Relaxed structures from a DFT study of SiOCH(CH3)2 adsorbed on Si-terminated C49-TiSi2(021) (axes a < c < b)

They can include metastable forms and reference structures, such as a clean host or a free molecule. Learned potentials proposed many of the starting structures, and made any amorphous part.

A slab (C3H7OSi61Ti30), relaxed in rev-vdW-DF2 with the first 50 atoms held:
102
Lattice="11.7086 0 0 -1.6479 11.592 0 0 0 27.5" pbc="T T F"
Si 1.822 2.099 6
Si 10.859 4.418 6
Si 8.188 6.736 6
Si 5.517 9.055 6
Si 2.845 11.373 6
Si 8.806 2.053 6.371
Si 6.135 4.371 6.371
Si 3.464 6.689 6.371
Si 0.793 9.008 6.371
Si 9.83 11.326 6.371
Ti 7.108 0.096 7.026
Ti 4.437 2.414 7.026
Ti 1.766 4.732 7.026
Ti -0.906 7.051 7.026
Ti 8.132 9.369 7.026
Ti 11.299 2.226 7.299
Ti 8.627 4.544 7.299
Ti 5.956 6.863 7.299
Ti 3.285 9.181 7.299
Ti 0.614 11.499 7.299
Si 9.6 0.269 7.954
Si 6.929 2.587 7.954
Si 4.258 4.906 7.954
Si 1.586 7.224 7.954
Si -1.085 9.543 7.954
Si 4.876 0.222 8.325
Si 2.205 2.541 8.325
Si -0.466 4.859 8.325
Si 8.571 7.177 8.325
Si 5.9 9.496 8.325
Si 0.732 0.844 9.162
Si 9.77 3.162 9.162
Si 7.098 5.481 9.162
Si 4.427 7.799 9.162
Si 1.756 10.117 9.162
Si 7.717 0.797 9.533
Si 5.045 3.115 9.533
Si 2.374 5.434 9.533
Si -0.297 7.752 9.533
Si 8.74 10.07 9.533
Ti 3.347 1.158 10.188
Ti 0.676 3.477 10.188
Ti 9.713 5.795 10.188
Ti 7.042 8.114 10.188
Ti 4.371 10.432 10.188
Ti 10.209 0.97 10.46
Ti 7.538 3.289 10.46
Ti 4.866 5.607 10.46
Ti 2.195 7.926 10.46
Ti -0.476 10.244 10.46
Si 5.843 1.333 11.135
Si 3.194 3.647 11.102
Si 0.49 5.995 11.106
Si 9.535 8.29 11.135
Si 6.863 10.606 11.134
Si 1.128 1.286 11.496
Si 10.152 3.617 11.497
Si 7.511 5.953 11.52
Si 4.842 8.277 11.522
Si 2.163 10.592 11.52
Si 8.7 1.935 12.331
Si 6.045 4.264 12.332
Si 3.371 6.583 12.336
Si 0.699 8.901 12.335
Si 9.729 11.204 12.333
Si 1.255 4.146 12.625
Si 3.945 1.828 12.832
Si 10.293 6.479 12.836
Si 7.612 8.77 12.807
Si 4.939 11.089 12.809
Ti 11.254 2.175 13.325
Ti 8.579 4.491 13.382
Ti 5.902 6.795 13.357
Ti 3.225 9.119 13.356
Ti 0.567 11.445 13.384
Ti 3.772 4.37 13.541
Ti 6.452 2.042 13.612
Ti 1.126 6.662 13.556
Ti 10.15 8.993 13.612
Ti 7.479 11.316 13.607
Si 2.022 2.462 14.264
Si -0.525 4.664 14.273
Si 4.792 0.124 14.375
Si 8.483 7.082 14.373
Si 5.821 9.404 14.369
Si 8.882 2.131 14.653
Si 6.2 4.444 14.653
Si 3.573 6.815 14.687
Si 0.856 9.084 14.655
Si 9.898 11.413 14.655
Si 1.748 4.709 15.32
O 1.865 4.898 16.946
H 3.213 2.469 17.114
H 0.629 2.414 17.158
H 4.065 3.798 17.948
C 0.65 3.077 18.037
C 3.19 3.134 17.993
H -0.256 3.701 18.026
C 1.902 3.942 18.038
H 0.627 2.447 18.938
H 3.273 2.507 18.893
H 1.903 4.577 18.94

A slab (C3H7OSi61Ti30), relaxed in rev-vdW-DF2 with the first 50 atoms held:
102
Lattice="11.7086 0 0 -1.6479 11.592 0 0 0 27.5" pbc="T T F"
Si 1.822 2.099 6
Si 10.859 4.418 6
Si 8.188 6.736 6
Si 5.517 9.055 6
Si 2.845 11.373 6
Si 8.806 2.053 6.371
Si 6.135 4.371 6.371
Si 3.464 6.689 6.371
Si 0.793 9.008 6.371
Si 9.83 11.326 6.371
Ti 7.108 0.096 7.026
Ti 4.437 2.414 7.026
Ti 1.766 4.732 7.026
Ti -0.906 7.051 7.026
Ti 8.132 9.369 7.026
Ti 11.299 2.226 7.299
Ti 8.627 4.544 7.299
Ti 5.956 6.863 7.299
Ti 3.285 9.181 7.299
Ti 0.614 11.499 7.299
Si 9.6 0.269 7.954
Si 6.929 2.587 7.954
Si 4.258 4.906 7.954
Si 1.586 7.224 7.954
Si -1.085 9.543 7.954
Si 4.876 0.222 8.325
Si 2.205 2.541 8.325
Si -0.466 4.859 8.325
Si 8.571 7.177 8.325
Si 5.9 9.496 8.325
Si 0.732 0.844 9.162
Si 9.77 3.162 9.162
Si 7.098 5.481 9.162
Si 4.427 7.799 9.162
Si 1.756 10.117 9.162
Si 7.717 0.797 9.533
Si 5.045 3.115 9.533
Si 2.374 5.434 9.533
Si -0.297 7.752 9.533
Si 8.74 10.07 9.533
Ti 3.347 1.158 10.188
Ti 0.676 3.477 10.188
Ti 9.713 5.795 10.188
Ti 7.042 8.114 10.188
Ti 4.371 10.432 10.188
Ti 10.209 0.97 10.46
Ti 7.538 3.289 10.46
Ti 4.866 5.607 10.46
Ti 2.195 7.926 10.46
Ti -0.476 10.244 10.46
Si 5.833 1.357 11.103
Si 3.168 3.654 11.134
Si 0.497 5.969 11.133
Si 9.536 8.289 11.135
Si 6.889 10.602 11.105
Si 1.144 1.315 11.519
Si 10.184 3.639 11.522
Si 7.506 5.955 11.52
Si 4.822 8.241 11.498
Si 2.138 10.571 11.497
Si 8.714 1.945 12.336
Si 6.041 4.264 12.333
Si 3.361 6.567 12.331
Si 0.685 8.889 12.331
Si 9.738 11.218 12.333
Si 4.95 11.099 12.628
Si 3.924 1.844 12.83
Si 1.246 4.133 12.808
Si 10.283 6.452 12.806
Si 7.637 8.783 12.839
Ti 3.24 9.132 13.331
Ti 11.244 2.158 13.357
Ti 8.568 4.482 13.355
Ti 5.909 6.805 13.383
Ti 0.564 11.446 13.38
Ti 6.465 2.028 13.546
Ti 7.465 11.323 13.55
Ti 3.784 4.356 13.611
Ti 1.113 6.679 13.607
Ti 10.146 8.997 13.612
Si 4.813 0.036 14.266
Si 5.715 9.408 14.279
Si 2.118 2.444 14.374
Si -0.548 4.766 14.368
Si 8.49 7.074 14.373
Si 8.911 2.173 14.687
Si 6.199 4.445 14.654
Si 3.529 6.772 14.652
Si 0.867 9.086 14.652
Si 9.897 11.399 14.653
Si 7.094 0.068 15.301
O 7.135 0.163 16.944
H 5.904 1.855 16.973
C 6.369 1.152 17.693
H 2.963 11.479 17.766
H 8.105 2.417 17.972
C 5.278 0.423 18.457
C 7.338 1.914 18.578
H 4.674 1.137 19.035
H 6.801 2.679 19.16
H 4.074 11.285 19.15
H 7.839 1.227 19.276

A slab (C3H7OSi61Ti30), relaxed in rev-vdW-DF2 with the first 50 atoms held:
102
Lattice="11.7086 0 0 -1.6479 11.592 0 0 0 27.5" pbc="T T F"
Si 1.822 2.099 6
Si 10.859 4.418 6
Si 8.188 6.736 6
Si 5.517 9.055 6
Si 2.845 11.373 6
Si 8.806 2.053 6.371
Si 6.135 4.371 6.371
Si 3.464 6.689 6.371
Si 0.793 9.008 6.371
Si 9.83 11.326 6.371
Ti 7.108 0.096 7.026
Ti 4.437 2.414 7.026
Ti 1.766 4.732 7.026
Ti -0.906 7.051 7.026
Ti 8.132 9.369 7.026
Ti 11.299 2.226 7.299
Ti 8.627 4.544 7.299
Ti 5.956 6.863 7.299
Ti 3.285 9.181 7.299
Ti 0.614 11.499 7.299
Si 9.6 0.269 7.954
Si 6.929 2.587 7.954
Si 4.258 4.906 7.954
Si 1.586 7.224 7.954
Si -1.085 9.543 7.954
Si 4.876 0.222 8.325
Si 2.205 2.541 8.325
Si -0.466 4.859 8.325
Si 8.571 7.177 8.325
Si 5.9 9.496 8.325
Si 0.732 0.844 9.162
Si 9.77 3.162 9.162
Si 7.098 5.481 9.162
Si 4.427 7.799 9.162
Si 1.756 10.117 9.162
Si 7.717 0.797 9.533
Si 5.045 3.115 9.533
Si 2.374 5.434 9.533
Si -0.297 7.752 9.533
Si 8.74 10.07 9.533
Ti 3.347 1.158 10.188
Ti 0.676 3.477 10.188
Ti 9.713 5.795 10.188
Ti 7.042 8.114 10.188
Ti 4.371 10.432 10.188
Ti 10.209 0.97 10.46
Ti 7.538 3.289 10.46
Ti 4.866 5.607 10.46
Ti 2.195 7.926 10.46
Ti -0.476 10.244 10.46
Si 5.84 1.333 11.134
Si 3.171 3.651 11.134
Si 0.522 5.966 11.103
Si 9.527 8.313 11.106
Si 6.864 10.608 11.135
Si 1.139 1.317 11.52
Si 10.165 3.604 11.497
Si 7.481 5.935 11.497
Si 4.84 8.271 11.519
Si 2.17 10.595 11.522
Si 8.705 1.93 12.333
Si 6.028 4.253 12.331
Si 3.373 6.582 12.332
Si 0.7 8.902 12.337
Si 9.736 11.218 12.335
Si 10.293 6.464 12.626
Si 3.915 1.816 12.809
Si 1.274 4.147 12.832
Si 7.621 8.797 12.836
Si 4.941 11.088 12.807
Ti 8.583 4.494 13.327
Ti 11.253 2.171 13.384
Ti 5.907 6.809 13.38
Ti 3.231 9.113 13.357
Ti 0.553 11.437 13.357
Ti 1.099 6.688 13.542
Ti 6.456 2.042 13.607
Ti 3.78 4.361 13.611
Ti 10.163 8.978 13.558
Ti 7.479 11.312 13.612
Si -0.649 4.778 14.264
Si 8.51 6.982 14.272
Si 4.797 0.13 14.368
Si 2.121 2.443 14.375
Si 5.811 9.401 14.373
Si 8.874 2.139 14.655
Si 6.21 4.449 14.652
Si 3.53 6.762 14.652
Si 0.901 9.132 14.688
Si 9.893 11.401 14.655
Si -0.931 7.023 15.323
H 0.947 5.079 17.024
O -0.858 7.202 16.953
H 10.132 4.53 17.195
H 1.569 6.545 17.83
C 0.842 5.725 17.91
C -0.574 6.27 18.03
C 10.073 5.181 18.082
H 9.066 5.62 18.126
H 1.09 5.125 18.798
H -0.648 6.892 18.938
H 10.22 4.554 18.973

A slab (C3H7OSi61Ti30), relaxed in rev-vdW-DF2 with the first 50 atoms held:
102
Lattice="11.7086 0 0 -1.6479 11.592 0 0 0 27.5" pbc="T T F"
Si 1.822 2.099 6
Si 10.859 4.418 6
Si 8.188 6.736 6
Si 5.517 9.055 6
Si 2.845 11.373 6
Si 8.806 2.053 6.371
Si 6.135 4.371 6.371
Si 3.464 6.689 6.371
Si 0.793 9.008 6.371
Si 9.83 11.326 6.371
Ti 7.108 0.096 7.026
Ti 4.437 2.414 7.026
Ti 1.766 4.732 7.026
Ti -0.906 7.051 7.026
Ti 8.132 9.369 7.026
Ti 11.299 2.226 7.299
Ti 8.627 4.544 7.299
Ti 5.956 6.863 7.299
Ti 3.285 9.181 7.299
Ti 0.614 11.499 7.299
Si 9.6 0.269 7.954
Si 6.929 2.587 7.954
Si 4.258 4.906 7.954
Si 1.586 7.224 7.954
Si -1.085 9.543 7.954
Si 4.876 0.222 8.325
Si 2.205 2.541 8.325
Si -0.466 4.859 8.325
Si 8.571 7.177 8.325
Si 5.9 9.496 8.325
Si 0.732 0.844 9.162
Si 9.77 3.162 9.162
Si 7.098 5.481 9.162
Si 4.427 7.799 9.162
Si 1.756 10.117 9.162
Si 7.717 0.797 9.533
Si 5.045 3.115 9.533
Si 2.374 5.434 9.533
Si -0.297 7.752 9.533
Si 8.74 10.07 9.533
Ti 3.347 1.158 10.188
Ti 0.676 3.477 10.188
Ti 9.713 5.795 10.188
Ti 7.042 8.114 10.188
Ti 4.371 10.432 10.188
Ti 10.209 0.97 10.46
Ti 7.538 3.289 10.46
Ti 4.866 5.607 10.46
Ti 2.195 7.926 10.46
Ti -0.476 10.244 10.46
Si 5.843 1.333 11.134
Si 3.193 3.648 11.105
Si 0.49 5.994 11.105
Si 9.535 8.29 11.135
Si 6.863 10.606 11.133
Si 1.127 1.286 11.497
Si 10.151 3.615 11.497
Si 7.51 5.95 11.52
Si 4.841 8.277 11.522
Si 2.164 10.591 11.519
Si 8.699 1.934 12.331
Si 6.041 4.263 12.334
Si 3.371 6.583 12.337
Si 0.699 8.902 12.332
Si 9.728 11.203 12.331
Si 1.253 4.144 12.628
Si 3.944 1.827 12.83
Si 10.292 6.48 12.837
Si 7.612 8.771 12.806
Si 4.94 11.089 12.808
Ti 11.256 2.174 13.33
Ti 8.576 4.49 13.383
Ti 5.904 6.795 13.354
Ti 3.225 9.118 13.356
Ti 0.567 11.443 13.38
Ti 1.123 6.665 13.547
Ti 6.451 2.042 13.612
Ti 3.765 4.37 13.552
Ti 10.151 8.993 13.612
Ti 7.48 11.316 13.607
Si 2.028 2.448 14.267
Si -0.532 4.663 14.278
Si 4.793 0.123 14.374
Si 8.481 7.083 14.373
Si 5.819 9.403 14.368
Si 8.88 2.13 14.652
Si 6.199 4.445 14.655
Si 3.57 6.814 14.687
Si 0.856 9.083 14.653
Si 9.898 11.411 14.652
Si 1.719 4.703 15.303
O 1.778 4.795 16.946
H 3.777 4.188 17.045
H 2.315 2.249 17.587
C 2.915 4.329 17.729
H 3.493 6.357 18.224
C 2.55 2.996 18.36
C 3.248 5.415 18.736
H 3.389 2.615 18.961
H 1.671 3.112 19.011
H 4.112 5.117 19.348
H 2.39 5.591 19.401

A slab (C3H7OSi61Ti30), relaxed in rev-vdW-DF2 with the first 50 atoms held:
102
Lattice="11.7086 0 0 -1.6479 11.592 0 0 0 27.5" pbc="T T F"
Si 1.822 2.099 6
Si 10.859 4.418 6
Si 8.188 6.736 6
Si 5.517 9.055 6
Si 2.845 11.373 6
Si 8.806 2.053 6.371
Si 6.135 4.371 6.371
Si 3.464 6.689 6.371
Si 0.793 9.008 6.371
Si 9.83 11.326 6.371
Ti 7.108 0.096 7.026
Ti 4.437 2.414 7.026
Ti 1.766 4.732 7.026
Ti -0.906 7.051 7.026
Ti 8.132 9.369 7.026
Ti 11.299 2.226 7.299
Ti 8.627 4.544 7.299
Ti 5.956 6.863 7.299
Ti 3.285 9.181 7.299
Ti 0.614 11.499 7.299
Si 9.6 0.269 7.954
Si 6.929 2.587 7.954
Si 4.258 4.906 7.954
Si 1.586 7.224 7.954
Si -1.085 9.543 7.954
Si 4.876 0.222 8.325
Si 2.205 2.541 8.325
Si -0.466 4.859 8.325
Si 8.571 7.177 8.325
Si 5.9 9.496 8.325
Si 0.732 0.844 9.162
Si 9.77 3.162 9.162
Si 7.098 5.481 9.162
Si 4.427 7.799 9.162
Si 1.756 10.117 9.162
Si 7.717 0.797 9.533
Si 5.045 3.115 9.533
Si 2.374 5.434 9.533
Si -0.297 7.752 9.533
Si 8.74 10.07 9.533
Ti 3.347 1.158 10.188
Ti 0.676 3.477 10.188
Ti 9.713 5.795 10.188
Ti 7.042 8.114 10.188
Ti 4.371 10.432 10.188
Ti 10.209 0.97 10.46
Ti 7.538 3.289 10.46
Ti 4.866 5.607 10.46
Ti 2.195 7.926 10.46
Ti -0.476 10.244 10.46
Si 5.84 1.332 11.133
Si 3.171 3.652 11.135
Si 0.523 5.966 11.105
Si 9.528 8.312 11.103
Si 6.863 10.609 11.134
Si 1.14 1.318 11.52
Si 10.165 3.604 11.498
Si 7.481 5.934 11.497
Si 4.838 8.27 11.519
Si 2.17 10.594 11.522
Si 8.704 1.93 12.331
Si 6.028 4.253 12.331
Si 3.372 6.581 12.333
Si 0.7 8.9 12.336
Si 9.736 11.22 12.333
Si 10.293 6.462 12.628
Si 3.917 1.815 12.806
Si 1.271 4.146 12.838
Si 7.619 8.798 12.83
Si 4.94 11.088 12.808
Ti 8.583 4.495 13.331
Ti 11.252 2.168 13.383
Ti 5.906 6.809 13.38
Ti 3.23 9.113 13.357
Ti 0.554 11.437 13.356
Ti 10.159 8.983 13.545
Ti 6.455 2.042 13.607
Ti 3.78 4.359 13.612
Ti 1.099 6.685 13.55
Ti 7.479 11.311 13.611
Si -0.651 4.771 14.277
Si 8.509 6.99 14.267
Si 4.795 0.129 14.368
Si 2.124 2.438 14.373
Si 5.813 9.399 14.374
Si 8.872 2.135 14.652
Si 6.209 4.449 14.653
Si 3.531 6.761 14.653
Si 0.896 9.127 14.688
Si 9.893 11.4 14.655
Si -0.916 7.027 15.3
O -0.88 7.112 16.943
H 9.479 8.71 16.997
C 10.007 8.043 17.708
H 8.348 6.652 17.809
H -0.056 9.43 17.958
C 8.987 7.235 18.49
C -0.775 8.873 18.578
H 8.342 7.902 19.081
H 9.496 6.539 19.173
H -1.356 9.597 19.168
H -0.215 8.224 19.266
